Relaxed structures from a DFT study of interstitial H in amorphous Ga-Zn oxide (Ga:Zn = 2:1)

They can include metastable forms and reference structures, such as a clean host or a free molecule. Learned potentials proposed many of the starting structures, and made any amorphous part.

A periodic cell (Ga48HO96Zn24, charge +1), relaxed in r2SCAN:
169
Lattice="12.6909 0 0 0 12.6909 0 0 0 12.6909" pbc="T T T"
Ga 10.421 1.986 0.129
O 3.866 2.395 0.13
Ga 10.391 11.509 0.122
O 11.586 0.427 0.232
O 3.182 6.046 0.215
O 5.401 9.296 0.333
O 8.238 9.892 0.318
Ga 7.673 0.675 0.539
Ga 5.534 3.03 0.488
Ga 7.463 5.545 0.617
O 7.304 7.357 0.598
Zn 1.013 10.407 0.559
Ga 8.945 8.216 0.669
O 1.135 4.193 0.818
Ga 2.249 2.732 0.902
O 2.614 9.133 0.998
O 3.592 12.005 0.98
O 8.874 1.905 1.121
Ga 4.108 10.267 1.17
O 12.335 8.936 1.316
O 11.526 5.84 1.528
O 11.318 2.694 1.608
Ga 12.296 4.189 1.839
Ga 0.205 7.214 1.84
O 10.086 10.797 1.806
O 1.523 1.351 1.912
Zn 5.924 8.147 1.922
O 7.132 12.239 1.911
Ga 3.217 5.695 2.001
Ga 8.166 10.657 2.141
O 0.613 11.508 2.229
O 6.05 3.107 2.312
O 8.036 5.399 2.349
Ga 12.514 0.527 2.402
O 9.644 8.12 2.355
Ga 2.829 0.137 2.469
O 3.256 3.892 2.453
O 1.804 6.721 2.645
O 4.599 6.861 2.712
Ga 11.104 9.236 2.679
Zn 9.724 2.033 2.857
Zn 2.976 8.367 2.939
O 7.093 9.321 2.936
O 10.728 0.43 3.022
O 4.315 1.107 2.999
O 4.333 9.846 2.969
Zn 5.913 0.047 3.291
Ga 7.316 4.032 3.289
Ga 4.489 2.902 3.389
O 12.649 4.205 3.602
Zn 8.974 6.71 3.57
O 12.019 7.616 3.636
Ga 0.913 10.797 4.002
O 8.625 11.027 4.04
O 2.52 11.919 4.038
O 8.52 2.854 4.058
O 11.59 10.369 4.132
O 0.288 0.979 4.231
O 1.655 9.106 4.187
Ga 10.302 11.765 4.17
Zn 5.226 6.248 4.425
O 9.97 5.365 4.518
Zn 11.771 5.767 4.48
Ga 12.65 2.711 4.615
Zn 4.036 10.806 4.634
O 6.636 4.937 4.734
Ga 7.734 9.499 4.66
Ga 0.563 7.92 5.041
O 5 2.934 5.115
O 8.457 7.884 5.09
O 5.454 12.319 5.14
Ga 9.472 3.845 5.329
O 3.563 5.536 5.388
O 10.988 2.743 5.524
Zn 1.594 0.282 5.597
O 1.391 3.148 5.65
O 0.636 6.164 5.603
Ga 1.928 4.911 5.809
O 0.841 11.169 5.903
O 10.45 12.342 5.944
Zn 4.774 1.309 6.088
O 5.416 7.241 6.117
O 6.637 9.915 6.122
Ga 6.454 3.75 6.216
O 3.705 9.848 6.257
Zn 11.756 10.343 6.375
Ga 11.004 1.272 6.63
O 0.021 8.637 6.68
Ga 5.178 8.915 6.732
O 9.764 9.767 6.7
Ga 6.307 11.671 6.68
O 2.96 1.096 6.757
O 8.385 4.071 6.769
Ga 9.189 8.022 6.775
Ga 4.36 5.987 7.008
O 6.468 2.053 7.054
Zn 1.953 10.073 7.139
O 7.94 12.363 7.089
O 0.101 1.138 7.176
O 10.511 6.784 7.158
Ga 1.764 2.517 7.402
Ga 9.515 11.428 7.488
O 2.235 4.382 7.62
O 5.57 4.715 7.565
Zn 9.04 5.475 7.89
Ga 7.882 1.372 7.978
O 9.768 1.5 8.009
Ga 11.955 7.61 8.043
O 11.512 11.307 8.148
O 5.113 11.852 8.063
O 8.121 7.294 8.185
O 3.317 6.753 8.304
O 5.325 8.686 8.595
Ga 0.129 12.571 8.557
Zn 3.205 0.407 8.655
O 1.961 9.133 8.807
O 1.73 11.739 8.812
O 12.09 3.304 8.904
Ga 1.955 5.664 8.919
O 0.25 6.316 8.884
O 1.969 1.943 9.114
H 0.229 2.973 9.294
Ga 6.653 7.577 9.288
O 9.146 11.094 9.303
Ga 5.933 4.378 9.363
Ga 3.578 8.429 9.353
O 11.118 8.414 9.536
Zn 10.823 1.955 9.579
O 7.575 3.614 9.636
Zn 11.69 5.038 9.633
O 7.37 0.821 9.666
O 9.759 5.472 9.73
Zn 10.904 10.365 9.768
Ga 5.036 11.377 9.84
O 12.061 0.55 10.105
O 5.889 6.089 10.062
Zn 9.434 7.569 10.102
O 4.755 3.252 10.177
Ga 1.906 10.478 10.252
O 4.27 0.33 10.385
O 3.77 10.196 10.382
Ga 8.089 12.018 10.419
Zn 5.813 1.657 10.47
Zn 2.841 2.943 10.514
O 2.052 4.79 10.55
O 7.626 8.37 10.637
Ga 8.904 4.104 10.731
O 3.55 7.521 10.929
O 6.549 11.056 10.87
O 10.006 2.648 11.171
O 1.161 9.25 11.463
Ga 0.364 0.546 11.635
O 11.938 4.944 11.568
Zn 4.64 5.99 11.611
O 11.241 10.45 11.649
O 1.52 11.803 11.739
Zn 12.008 8.603 11.788
O 1.61 1.882 11.901
Ga 6.81 9.488 11.875
Zn 3.226 0.393 12.043
Ga 1.066 5.283 12.006
O 10.207 7.561 12.119
O 8.879 12.433 12.086
Ga 2.376 7.921 12.266
O 6.427 1.64 12.358
O 8.997 4.975 12.388
Ga 10.68 5.811 12.553
O 0.724 7.004 12.6
O 5.959 4.749 12.653

A periodic cell (Ga48HO96Zn24, charge +1), relaxed in HSE06:
169
Lattice="12.6909 0 0 0 12.6909 0 0 0 12.6909" pbc="T T T"
Ga 10.423 1.985 0.117
O 3.869 2.403 0.142
Ga 10.387 11.52 0.109
O 11.572 0.429 0.199
O 3.187 6.053 0.219
O 5.408 9.309 0.335
O 8.233 9.887 0.322
Ga 7.672 0.669 0.531
Ga 5.536 3.034 0.493
Ga 7.469 5.544 0.625
O 7.31 7.352 0.611
Zn 1.036 10.413 0.562
Ga 8.941 8.218 0.674
O 1.136 4.176 0.806
Ga 2.251 2.722 0.901
O 2.621 9.135 0.995
O 3.582 11.998 0.986
O 8.884 1.881 1.109
Ga 4.112 10.265 1.175
O 12.339 8.938 1.314
O 11.544 5.836 1.525
O 11.305 2.71 1.584
Ga 12.302 4.181 1.83
Ga 0.211 7.217 1.839
O 10.085 10.804 1.79
O 1.529 1.345 1.919
Zn 5.928 8.155 1.923
O 7.142 12.243 1.912
Ga 3.224 5.701 2.001
Ga 8.17 10.661 2.137
O 0.622 11.503 2.245
O 6.05 3.113 2.315
Ga 12.542 0.515 2.443
O 8.033 5.396 2.355
O 9.65 8.129 2.353
Ga 2.841 0.138 2.477
O 3.264 3.901 2.456
O 1.807 6.722 2.636
O 4.599 6.863 2.722
Ga 11.106 9.247 2.668
Zn 9.737 2.032 2.837
Zn 2.978 8.366 2.941
O 7.099 9.332 2.934
O 10.756 0.433 3.033
O 4.322 1.11 2.998
O 4.334 9.848 2.967
Zn 5.927 0.065 3.296
Ga 7.317 4.03 3.293
Ga 4.49 2.904 3.388
O 12.64 4.184 3.592
Zn 8.982 6.712 3.576
O 12.026 7.619 3.625
O 8.535 2.861 4.042
Ga 0.924 10.789 4.011
O 8.639 11.024 4.032
O 2.524 11.921 4.043
O 11.594 10.37 4.122
O 0.307 0.993 4.245
O 1.654 9.099 4.194
Ga 10.309 11.764 4.168
Zn 11.779 5.763 4.446
Zn 5.213 6.239 4.44
O 9.978 5.365 4.523
Ga 12.648 2.716 4.634
Zn 4.043 10.808 4.635
O 6.626 4.924 4.733
Ga 7.741 9.503 4.653
Ga 0.553 7.919 5.037
O 5.001 2.927 5.11
O 8.453 7.891 5.091
O 5.463 12.318 5.14
Ga 9.473 3.845 5.324
O 3.559 5.53 5.412
O 10.983 2.736 5.525
Zn 1.594 0.276 5.613
O 0.637 6.164 5.583
O 1.381 3.163 5.665
Ga 1.923 4.92 5.823
O 0.846 11.159 5.905
O 10.45 12.34 5.939
Zn 4.778 1.31 6.088
O 5.403 7.235 6.13
O 6.634 9.911 6.108
Ga 6.454 3.749 6.219
O 3.719 9.84 6.254
Zn 11.756 10.338 6.379
Ga 10.999 1.267 6.63
O 0.007 8.626 6.673
Ga 5.186 8.909 6.736
O 9.757 9.765 6.701
Ga 6.31 11.661 6.675
O 2.961 1.104 6.769
O 8.384 4.079 6.757
Ga 9.176 8.025 6.777
O 6.481 2.05 7.043
Ga 4.359 5.982 7.025
Zn 1.971 10.063 7.134
O 7.941 12.354 7.079
O 0.092 1.132 7.178
O 10.491 6.786 7.158
Ga 1.773 2.525 7.402
Ga 9.515 11.425 7.48
O 2.223 4.389 7.626
O 5.565 4.705 7.57
Zn 9.033 5.481 7.89
Ga 7.88 1.353 7.967
O 9.761 1.493 8.001
Ga 11.936 7.603 8.035
O 11.504 11.307 8.144
O 5.129 11.84 8.058
O 8.107 7.298 8.181
O 3.314 6.746 8.317
O 5.322 8.677 8.595
Ga 0.118 12.565 8.553
Zn 3.177 0.417 8.675
O 1.974 9.137 8.806
O 1.716 11.74 8.825
O 12.075 3.304 8.903
Ga 1.943 5.67 8.921
O 0.24 6.314 8.868
O 1.957 1.963 9.113
H 0.216 2.965 9.271
Ga 6.651 7.578 9.293
O 9.138 11.106 9.292
Ga 5.932 4.38 9.368
Ga 3.581 8.426 9.359
O 11.097 8.411 9.513
Zn 10.816 1.952 9.575
Zn 11.691 5.036 9.639
O 7.365 0.822 9.656
O 7.57 3.634 9.657
O 9.756 5.473 9.733
Zn 10.881 10.349 9.758
Ga 5.034 11.377 9.83
O 12.07 0.558 10.096
O 5.879 6.091 10.054
Zn 9.433 7.559 10.109
O 4.755 3.251 10.172
Ga 1.909 10.47 10.251
O 4.268 0.323 10.382
O 3.77 10.2 10.372
Ga 8.08 12.019 10.407
Zn 5.81 1.656 10.48
Zn 2.838 2.96 10.511
O 2.041 4.804 10.554
O 7.617 8.362 10.646
Ga 8.906 4.112 10.739
O 3.555 7.533 10.939
O 6.548 11.049 10.853
O 10.006 2.659 11.167
O 1.165 9.246 11.463
Ga 0.361 0.538 11.629
O 11.939 4.962 11.573
Zn 4.646 6 11.617
O 11.223 10.451 11.64
O 1.51 11.794 11.737
Zn 12.006 8.626 11.826
O 1.625 1.855 11.907
Ga 6.812 9.496 11.874
Zn 3.219 0.385 12.043
Ga 1.064 5.288 12.014
O 10.207 7.562 12.133
O 8.861 12.421 12.075
Ga 2.376 7.922 12.269
O 6.426 1.643 12.368
O 9.001 4.984 12.392
Ga 10.682 5.816 12.561
O 0.733 7.005 12.607
O 5.969 4.749 12.662

A periodic cell (Ga48HO96Zn24, charge -1), relaxed in r2SCAN:
169
Lattice="12.6909 0 0 0 12.6909 0 0 0 12.6909" pbc="T T T"
Ga 10.468 2.055 0.089
O 3.796 2.271 0.129
Ga 10.448 11.576 0.105
O 11.639 0.514 0.236
O 3.321 6.176 0.297
O 8.222 9.857 0.288
O 5.426 9.266 0.36
Ga 7.692 0.668 0.48
Ga 5.469 2.974 0.45
Ga 7.425 5.5 0.582
O 7.267 7.315 0.57
Ga 8.911 8.183 0.64
Zn 1.167 10.495 0.619
Ga 2.158 2.762 0.808
O 1.154 4.322 0.903
O 8.895 1.911 1.044
O 3.623 11.958 0.972
O 2.691 9.112 1.141
O 12.352 8.932 1.287
Ga 4.187 10.248 1.254
O 11.537 5.878 1.472
O 11.289 2.806 1.597
O 1.53 1.334 1.815
O 10.096 10.807 1.769
O 7.15 12.22 1.846
Ga 12.294 4.266 1.948
Ga 0.224 7.222 1.85
Ga 3.211 5.704 2.046
Zn 5.974 8.13 1.981
Ga 8.175 10.633 2.112
O 0.627 11.52 2.209
O 6.028 3.067 2.262
O 7.96 5.387 2.325
O 9.674 8.078 2.297
Ga 2.843 0.143 2.43
Ga 12.542 0.546 2.365
O 3.291 3.891 2.436
Ga 11.106 9.231 2.634
O 1.802 6.722 2.695
Zn 9.728 2.058 2.796
O 4.593 6.88 2.793
O 10.767 0.466 3
O 4.339 1.078 2.958
Zn 3.064 8.37 3.025
O 7.212 9.254 2.959
O 4.451 9.867 3.043
Zn 5.957 0.027 3.244
Ga 7.274 4.001 3.256
Ga 4.49 2.864 3.375
Zn 8.976 6.679 3.546
O 11.999 7.594 3.621
O 12.671 4.244 3.701
O 8.438 2.766 3.992
Ga 0.953 10.82 4.007
O 8.639 11.058 3.986
O 2.536 11.911 3.984
O 11.613 10.379 4.072
Ga 10.319 11.774 4.117
O 0.368 1.025 4.189
O 9.964 5.163 4.25
O 1.665 9.112 4.164
Zn 5.189 6.192 4.473
Ga 12.609 2.712 4.654
O 6.583 4.873 4.719
Zn 11.626 5.815 4.75
Ga 7.93 9.459 4.708
Zn 4.073 10.897 4.677
Ga 0.579 7.905 4.975
O 5.018 2.829 5.097
O 8.529 7.779 5.094
O 5.578 12.281 5.073
Ga 9.408 3.771 5.247
O 10.892 2.636 5.443
O 3.498 5.405 5.468
Zn 1.575 0.368 5.66
O 0.618 6.181 5.658
O 1.149 3.126 5.934
Ga 1.843 4.848 5.936
O 0.842 11.187 5.895
O 10.502 12.269 5.91
Zn 4.786 1.213 6.106
O 5.314 7.214 6.119
O 6.668 9.842 6.052
Ga 6.403 3.678 6.21
O 3.703 9.841 6.236
Zn 11.745 10.346 6.282
O 9.565 9.777 6.428
Ga 10.9 1.22 6.619
O 12.582 8.602 6.561
Ga 6.433 11.606 6.593
O 3.115 0.645 6.691
O 8.336 3.975 6.696
Ga 5.187 8.918 6.704
O 10.499 6.484 6.794
Ga 9.232 7.974 6.871
Ga 4.303 5.968 7.048
O 6.446 1.996 7.092
O 8.035 12.334 7.058
O 12.652 1.077 7.242
Zn 2.028 10.226 7.191
Ga 9.528 11.289 7.502
O 5.515 4.663 7.561
Ga 0.911 2.86 7.849
O 1.984 4.511 7.78
Zn 9.002 5.388 7.797
Ga 11.809 7.446 7.78
Ga 7.883 1.311 7.978
O 9.743 1.503 8.029
O 7.953 7.096 7.991
O 5.298 11.698 7.99
O 11.462 11.141 8.135
O 3.299 6.809 8.327
Zn 3.101 0.528 8.589
O 11.985 3.434 8.561
O 10.346 8.32 8.626
O 5.341 8.667 8.563
Ga 0.006 12.457 8.574
O 1.997 9.195 8.831
O 1.668 11.753 8.819
O 0.122 6.469 8.942
Ga 1.861 5.871 8.988
O 1.938 1.989 9.067
Ga 6.647 7.516 9.214
O 9.166 10.95 9.317
Ga 5.881 4.349 9.362
Ga 3.617 8.496 9.366
Zn 10.961 2.086 9.487
Zn 11.665 5.005 9.558
O 7.383 0.743 9.661
O 7.497 3.535 9.684
O 9.697 5.432 9.662
Zn 10.925 10.002 9.741
Ga 5.114 11.411 9.754
O 5.867 6.059 10.042
O 12.031 0.579 10.088
Zn 9.4 7.488 10.116
O 4.697 3.253 10.213
H 11.978 8.627 10.224
O 4.297 0.354 10.258
O 3.841 10.26 10.349
Ga 1.98 10.561 10.277
Zn 5.84 1.675 10.408
Zn 2.736 3.055 10.426
Ga 8.141 11.943 10.401
O 2.052 4.952 10.597
O 7.586 8.323 10.58
Ga 8.882 4.07 10.693
O 3.593 7.579 10.94
O 6.565 11.045 10.88
O 10.066 2.677 11.107
O 11.891 4.978 11.507
Ga 0.407 0.698 11.57
Zn 4.654 6.015 11.601
O 1.393 9.437 11.646
O 11.287 10.554 11.622
O 1.651 12.04 11.693
O 1.365 2.243 11.831
Ga 6.792 9.451 11.841
Zn 12.176 8.737 11.852
Zn 3.409 0.354 12.009
Ga 0.967 5.308 12.014
O 10.111 7.525 12.049
O 8.901 12.427 12.058
O 6.379 1.585 12.333
O 8.97 4.933 12.361
Ga 2.495 7.939 12.362
Ga 10.641 5.816 12.53
O 5.931 4.683 12.614
O 0.804 7.051 12.608

A periodic cell (Ga48HO96Zn24, charge -1), relaxed in HSE06:
169
Lattice="12.6909 0 0 0 12.6909 0 0 0 12.6909" pbc="T T T"
Ga 10.458 2.039 0.072
Ga 10.441 11.576 0.089
O 11.622 0.506 0.2
O 3.822 2.264 0.168
O 3.342 6.188 0.303
O 8.216 9.852 0.299
O 5.429 9.285 0.364
Ga 7.69 0.656 0.478
Ga 5.486 2.974 0.468
Ga 7.436 5.497 0.604
O 7.264 7.306 0.595
Zn 1.183 10.501 0.605
Ga 8.897 8.179 0.656
Ga 2.172 2.736 0.797
O 1.162 4.284 0.86
O 8.903 1.88 1.042
O 3.61 11.957 0.976
O 2.693 9.117 1.132
O 12.353 8.93 1.274
Ga 4.183 10.252 1.255
O 11.563 5.863 1.462
O 11.276 2.808 1.56
O 1.534 1.33 1.828
Ga 0.236 7.226 1.832
O 10.096 10.814 1.754
Ga 12.311 4.237 1.896
O 7.157 12.222 1.852
Ga 3.231 5.713 2.044
Zn 5.968 8.143 1.985
Ga 8.18 10.636 2.113
O 0.632 11.508 2.22
O 6.038 3.067 2.278
O 7.97 5.382 2.342
O 9.675 8.09 2.304
Ga 2.856 0.146 2.439
Ga 12.569 0.525 2.406
O 3.305 3.908 2.447
Ga 11.11 9.24 2.613
O 1.808 6.718 2.672
Zn 9.743 2.056 2.782
O 4.595 6.883 2.808
O 10.793 0.466 3.01
O 4.342 1.083 2.972
Zn 3.054 8.369 3.02
O 7.211 9.269 2.96
O 4.444 9.864 3.036
Zn 5.969 0.048 3.251
Ga 7.283 4.001 3.271
Ga 4.493 2.872 3.377
O 12.676 4.197 3.649
Zn 8.981 6.688 3.569
O 12.017 7.593 3.595
O 8.468 2.784 3.988
Ga 0.963 10.805 4.011
O 8.655 11.051 3.98
O 2.539 11.904 3.982
O 11.616 10.372 4.059
Ga 10.329 11.768 4.114
O 0.387 1.027 4.203
O 1.662 9.1 4.179
O 9.976 5.185 4.285
Zn 5.179 6.187 4.493
Zn 11.702 5.775 4.59
Ga 12.614 2.706 4.663
O 6.579 4.868 4.724
Ga 7.925 9.466 4.703
Zn 4.083 10.893 4.673
Ga 0.557 7.907 4.982
O 5.021 2.836 5.095
O 8.511 7.794 5.104
O 5.587 12.279 5.075
Ga 9.421 3.783 5.256
O 10.898 2.636 5.442
O 3.502 5.398 5.496
O 0.622 6.171 5.607
Zn 1.588 0.351 5.665
O 1.139 3.145 5.935
Ga 1.844 4.859 5.945
O 0.843 11.175 5.893
O 10.5 12.27 5.902
O 6.665 9.845 6.048
Zn 4.791 1.219 6.097
O 5.301 7.216 6.133
Ga 6.406 3.684 6.217
O 3.721 9.846 6.237
Zn 11.742 10.341 6.288
O 9.565 9.779 6.437
Ga 10.896 1.217 6.611
O 12.555 8.585 6.562
Ga 6.432 11.602 6.595
O 3.126 0.642 6.693
O 8.338 3.987 6.692
Ga 5.194 8.918 6.712
O 10.451 6.509 6.849
Ga 9.209 7.985 6.881
O 8.033 12.333 7.046
O 6.456 2 7.082
Ga 4.305 5.969 7.066
O 12.641 1.079 7.239
Zn 2.049 10.229 7.189
Ga 9.524 11.293 7.496
O 5.516 4.663 7.571
Ga 0.889 2.873 7.844
O 1.956 4.524 7.78
Zn 8.988 5.409 7.805
Ga 11.768 7.461 7.799
Ga 7.879 1.301 7.968
O 9.735 1.5 8.012
O 7.933 7.118 8.005
O 5.316 11.691 8
O 11.456 11.153 8.13
O 3.291 6.802 8.338
Zn 3.083 0.534 8.59
O 11.973 3.435 8.568
O 5.332 8.66 8.566
Ga 0.004 12.46 8.564
O 10.328 8.351 8.656
O 2.008 9.199 8.826
O 1.658 11.752 8.827
O 0.105 6.47 8.927
O 1.933 2.007 9.04
Ga 1.84 5.881 8.982
Ga 6.638 7.525 9.231
O 9.155 10.982 9.306
Ga 5.881 4.354 9.371
Ga 3.616 8.493 9.372
Zn 10.947 2.078 9.479
Zn 11.648 5.011 9.556
O 7.374 0.753 9.651
O 7.488 3.549 9.709
O 9.682 5.437 9.679
Zn 10.903 10.019 9.74
Ga 5.107 11.417 9.758
O 5.864 6.061 10.043
O 12.043 0.587 10.074
Zn 9.392 7.491 10.135
O 4.694 3.258 10.211
H 11.956 8.57 10.229
O 4.288 0.354 10.263
O 3.84 10.263 10.341
Ga 1.983 10.55 10.272
Zn 5.833 1.677 10.422
Zn 2.734 3.069 10.394
Ga 8.127 11.956 10.391
O 2.032 4.956 10.586
O 7.567 8.327 10.6
Ga 8.878 4.076 10.706
O 3.604 7.588 10.947
O 6.561 11.052 10.876
O 10.06 2.681 11.102
O 11.886 4.987 11.508
Ga 0.397 0.669 11.566
Zn 4.675 6.028 11.614
O 1.402 9.422 11.634
O 11.278 10.554 11.61
O 1.632 12.008 11.699
O 1.433 2.164 11.822
Zn 12.186 8.745 11.84
Ga 6.791 9.471 11.847
Zn 3.378 0.365 12.008
Ga 0.959 5.312 12.004
O 8.887 12.416 12.05
O 10.085 7.511 12.071
O 6.392 1.593 12.341
O 8.972 4.926 12.378
Ga 2.502 7.935 12.361
Ga 10.636 5.814 12.537
O 5.947 4.68 12.636
O 0.82 7.043 12.609

A periodic cell (Ga48HO96Zn24, charge -1), relaxed in r2SCAN:
169
Lattice="12.6909 0 0 0 12.6909 0 0 0 12.6909" pbc="T T T"
Ga 10.641 5.62 0.004
Ga 10.354 11.147 0.029
Ga 10.51 2.172 0.13
H 11.839 11.652 0.085
O 4.009 2.237 0.321
O 3.227 6.137 0.264
O 5.385 9.242 0.333
Ga 7.772 0.551 0.428
O 12.071 1.189 0.44
O 8.209 9.812 0.36
Ga 5.649 2.961 0.481
Zn 0.988 10.559 0.537
Ga 7.428 5.508 0.63
O 7.27 7.316 0.616
Ga 8.936 8.137 0.685
Ga 2.362 2.772 0.904
O 1.164 4.196 0.86
O 2.584 9.187 1.002
O 3.675 12.008 0.969
O 8.98 1.719 1.051
Ga 4.122 10.261 1.164
O 12.32 8.945 1.339
O 10.851 3.305 1.568
O 11.63 5.891 1.569
O 7.151 12.183 1.835
O 1.673 1.399 1.937
Ga 12.348 4.218 1.931
Ga 0.228 7.249 1.884
O 10.042 10.715 1.852
Ga 3.257 5.726 2.031
Zn 5.924 8.152 1.967
Ga 8.154 10.613 2.161
O 0.677 11.549 2.234
Ga 12.615 0.574 2.296
O 6.121 3.082 2.31
O 8.016 5.391 2.362
O 9.657 8.052 2.364
Ga 2.924 0.142 2.469
O 3.326 3.92 2.456
O 1.832 6.751 2.661
Ga 11.083 9.21 2.715
Zn 9.721 2.096 2.794
O 4.618 6.858 2.774
O 10.822 0.519 2.983
Zn 2.979 8.408 2.954
O 7.118 9.29 2.987
O 4.369 9.823 2.959
O 4.407 1.077 3.052
Zn 6.015 0.027 3.259
Ga 7.326 4.03 3.326
Ga 4.549 2.879 3.363
Zn 8.99 6.662 3.587
O 0.054 4.163 3.676
O 12.023 7.615 3.669
Ga 0.953 10.851 4.013
O 8.639 11.057 4.046
O 2.578 11.9 4.013
O 8.49 2.803 4.062
O 11.619 10.395 4.105
Ga 10.339 11.8 4.061
O 0.389 0.988 4.208
O 1.647 9.13 4.183
O 10.007 5.25 4.419
Zn 5.201 6.223 4.482
Zn 11.777 5.754 4.556
Zn 4.094 10.841 4.639
Ga 12.65 2.665 4.689
Ga 7.83 9.482 4.691
O 6.631 4.937 4.764
O 5.053 2.896 5.098
O 8.473 7.823 5.082
Ga 0.578 7.939 5.051
O 5.574 12.247 5.077
Ga 9.464 3.795 5.321
O 10.937 2.652 5.487
O 3.53 5.438 5.481
Zn 1.645 0.363 5.642
O 0.65 6.178 5.628
O 0.851 11.209 5.909
O 10.486 12.284 5.89
Zn 4.804 1.255 6.049
O 1.176 3.145 5.954
Ga 1.883 4.862 5.957
O 5.36 7.248 6.137
O 6.709 9.86 6.138
Ga 6.435 3.728 6.239
O 3.728 9.836 6.233
Zn 11.771 10.373 6.346
Ga 10.914 1.218 6.639
O 12.634 8.626 6.648
O 9.718 9.726 6.585
Ga 6.388 11.635 6.639
O 3.164 0.664 6.693
O 8.373 4.027 6.757
Ga 9.181 7.967 6.792
Ga 5.205 8.939 6.758
O 10.477 6.632 6.993
O 7.994 12.419 6.968
O 6.446 2.044 7.098
Ga 4.337 6.003 7.055
Zn 2.042 10.246 7.174
O 12.652 1.115 7.278
Ga 9.483 11.376 7.397
O 5.546 4.713 7.587
O 2.017 4.519 7.796
Ga 0.905 2.89 7.86
Zn 9.041 5.427 7.887
Ga 11.868 7.512 7.916
Ga 7.884 1.356 7.977
O 9.751 1.492 8.049
O 5.27 11.646 8.05
O 8.034 7.197 8.086
O 11.452 11.274 8.174
O 3.312 6.828 8.321
Zn 3.125 0.537 8.587
O 11.996 3.46 8.618
O 5.344 8.68 8.619
Ga 0.041 12.544 8.643
O 1.991 9.218 8.805
O 1.678 11.779 8.835
Ga 1.912 5.861 9.024
O 0.186 6.458 9.027
O 1.931 1.986 9.05
O 10.8 8.32 9.176
O 9.008 10.984 9.157
Ga 6.671 7.549 9.274
Ga 5.904 4.379 9.383
Ga 3.593 8.507 9.364
Zn 10.967 2.092 9.52
O 7.358 0.753 9.639
Zn 11.683 5.026 9.644
Zn 10.748 10.18 9.642
O 7.521 3.568 9.653
O 9.716 5.443 9.74
Ga 5.051 11.39 9.82
O 5.851 6.09 10.078
O 12.076 0.618 10.2
O 4.736 3.262 10.223
O 4.28 0.357 10.287
Zn 9.451 7.5 10.259
Ga 1.909 10.559 10.277
Zn 5.835 1.663 10.433
Zn 2.805 3.044 10.374
O 3.771 10.236 10.421
Ga 8.085 11.932 10.357
O 2.074 4.906 10.612
O 7.62 8.317 10.648
Ga 8.878 4.061 10.717
O 3.467 7.546 10.909
O 6.533 11.03 10.907
O 10.032 2.656 11.114
O 1.093 9.376 11.502
O 10.632 9.826 11.493
O 11.915 4.886 11.598
Zn 4.601 6.012 11.611
Ga 0.493 0.776 11.664
O 1.592 11.957 11.732
O 1.829 2.046 11.842
Ga 6.804 9.448 11.882
Zn 3.352 0.46 12.034
Ga 1.013 5.283 12.043
Zn 12.006 8.552 11.976
O 8.936 12.258 12
O 10.163 7.344 12.197
O 6.545 1.608 12.296
Ga 2.356 7.984 12.279
O 8.933 4.86 12.412
O 0.728 7.04 12.582
O 5.938 4.708 12.652
